Relaxed structures from a DFT study of these cases:
- rutile TiO2 with 2 Sc for Ti and 2 interstitial Li in 8 formula units; lowest arrangement found, stress-free
- anatase TiO2 with 2 Sc for Ti and 2 interstitial Li in 8 formula units; lowest arrangement found, stress-free

They can include metastable forms, forms that only their symmetry keeps from distorting, and reference structures, such as a clean host or a free molecule. Many lattices were held, and may come from another functional. Learned potentials proposed many of the starting structures, and made any amorphous part.

A crystal, started in the rutile structure (LiScTi3O8), loosely relaxed in PBEsol with the lattice free:
{"group": "Ima2", "cell": {"a": 6.522, "b": 6.961, "c": 11.998}, "sites": [["Li", "4a", 0, 0, 0.5713], ["O", "4b", 0.25, 0.0551, 0.8736], ["O", "4b", 0.25, 0.0626, 0.1292], ["O", "4b", 0.25, 0.0641, 0.6296], ["O", "4b", 0.25, 0.0729, 0.3869], ["O", "8c", 0.0495, 0.7477, 0.5132], ["O", "8c", 0.0496, 0.7416, 0.7449], ["Sc", "4b", 0.25, 0.734, 0.8789], ["Ti", "4b", 0.25, 0.2294, 0.7467], ["Ti", "4b", 0.25, 0.2299, 0.989], ["Ti", "4b", 0.25, 0.6947, 0.6324]]}

A crystal, started in the rutile structure (LiScTi3O8), loosely relaxed in PBEsol with the lattice free:
{"group": "C2", "cell": {"a": 9.31, "b": 11.93, "c": 6.563, "beta": 132.65}, "sites": [["Li", "2a", 0, 0.3775, 0], ["Li", "2b", 0, 0.7452, 0.5], ["O", "4c", 0.0583, 0.2545, 0.8273], ["O", "4c", 0.0602, 0.7439, 0.8325], ["O", "4c", 0.0634, 0.4937, 0.8385], ["O", "4c", 0.0647, 0.9983, 0.8356], ["O", "4c", 0.2265, 0.1288, 0.6802], ["O", "4c", 0.2299, 0.6334, 0.6812], ["O", "4c", 0.2301, 0.8614, 0.6793], ["O", "4c", 0.2375, 0.365, 0.6867], ["Sc", "4c", 0.2434, 0.9983, 0.4912], ["Ti", "4c", 0.2027, 0.245, 0.46], ["Ti", "4c", 0.219, 0.8688, 0.9908], ["Ti", "4c", 0.2328, 0.6137, 0.9896]]}

A crystal, started in the rutile structure (LiScTi3O8), relaxed in PBEsol with the lattice free:
{"group": "C2", "cell": {"a": 9.456, "b": 11.93, "c": 6.552, "beta": 132.81}, "sites": [["Li", "2a", 0, 0.6709, 0], ["Li", "2b", 0, 0.7371, 0.5], ["O", "4c", 0.0583, 0.9964, 0.8209], ["O", "4c", 0.0609, 0.2505, 0.8218], ["O", "4c", 0.0693, 0.7487, 0.8359], ["O", "4c", 0.0711, 0.5054, 0.8362], ["O", "4c", 0.2311, 0.3679, 0.6816], ["O", "4c", 0.236, 0.862, 0.6864], ["O", "4c", 0.2379, 0.6345, 0.686], ["O", "4c", 0.2384, 0.1336, 0.6899], ["Sc", "4c", 0.2393, 0.499, 0.4838], ["Ti", "4c", 0.1961, 0.2518, 0.4555], ["Ti", "4c", 0.2328, 0.8708, 0.9844], ["Ti", "4c", 0.2377, 0.1134, 0.0022]]}

A crystal, started in the rutile structure (LiScTi3O8), relaxed in r2SCAN+rVV10 with the lattice free:
{"group": "C2", "cell": {"a": 9.415, "b": 11.969, "c": 6.551, "beta": 132.93}, "sites": [["Li", "2a", 0, 0.6694, 0], ["Li", "2b", 0, 0.7379, 0.5], ["O", "4c", 0.0573, 0.9966, 0.8218], ["O", "4c", 0.06, 0.2504, 0.8223], ["O", "4c", 0.066, 0.7489, 0.8337], ["O", "4c", 0.0715, 0.505, 0.8384], ["O", "4c", 0.2299, 0.3681, 0.6809], ["O", "4c", 0.2338, 0.862, 0.6848], ["O", "4c", 0.2359, 0.6345, 0.6844], ["O", "4c", 0.2375, 0.1336, 0.6897], ["Sc", "4c", 0.2394, 0.499, 0.4836], ["Ti", "4c", 0.1992, 0.252, 0.4595], ["Ti", "4c", 0.2326, 0.8706, 0.9843], ["Ti", "4c", 0.2368, 0.1136, 0.002]]}

A crystal, started in the rutile structure (LiScTi3O8), relaxed in LDA with the lattice free:
{"group": "C2", "cell": {"a": 9.317, "b": 11.83, "c": 6.509, "beta": 133.1}, "sites": [["Li", "2a", 0, 0.6682, 0], ["Li", "2b", 0, 0.7417, 0.5], ["O", "4c", 0.0563, 0.997, 0.8212], ["O", "4c", 0.0601, 0.2505, 0.8226], ["O", "4c", 0.0649, 0.7477, 0.8328], ["O", "4c", 0.0708, 0.5034, 0.8379], ["O", "4c", 0.2315, 0.368, 0.683], ["O", "4c", 0.2316, 0.8615, 0.6828], ["O", "4c", 0.2351, 0.6343, 0.6829], ["O", "4c", 0.2372, 0.133, 0.6904], ["Sc", "4c", 0.2401, 0.4986, 0.4839], ["Ti", "4c", 0.2021, 0.2515, 0.4633], ["Ti", "4c", 0.2338, 0.8721, 0.985], ["Ti", "4c", 0.2376, 0.1153, 0.0041]]}
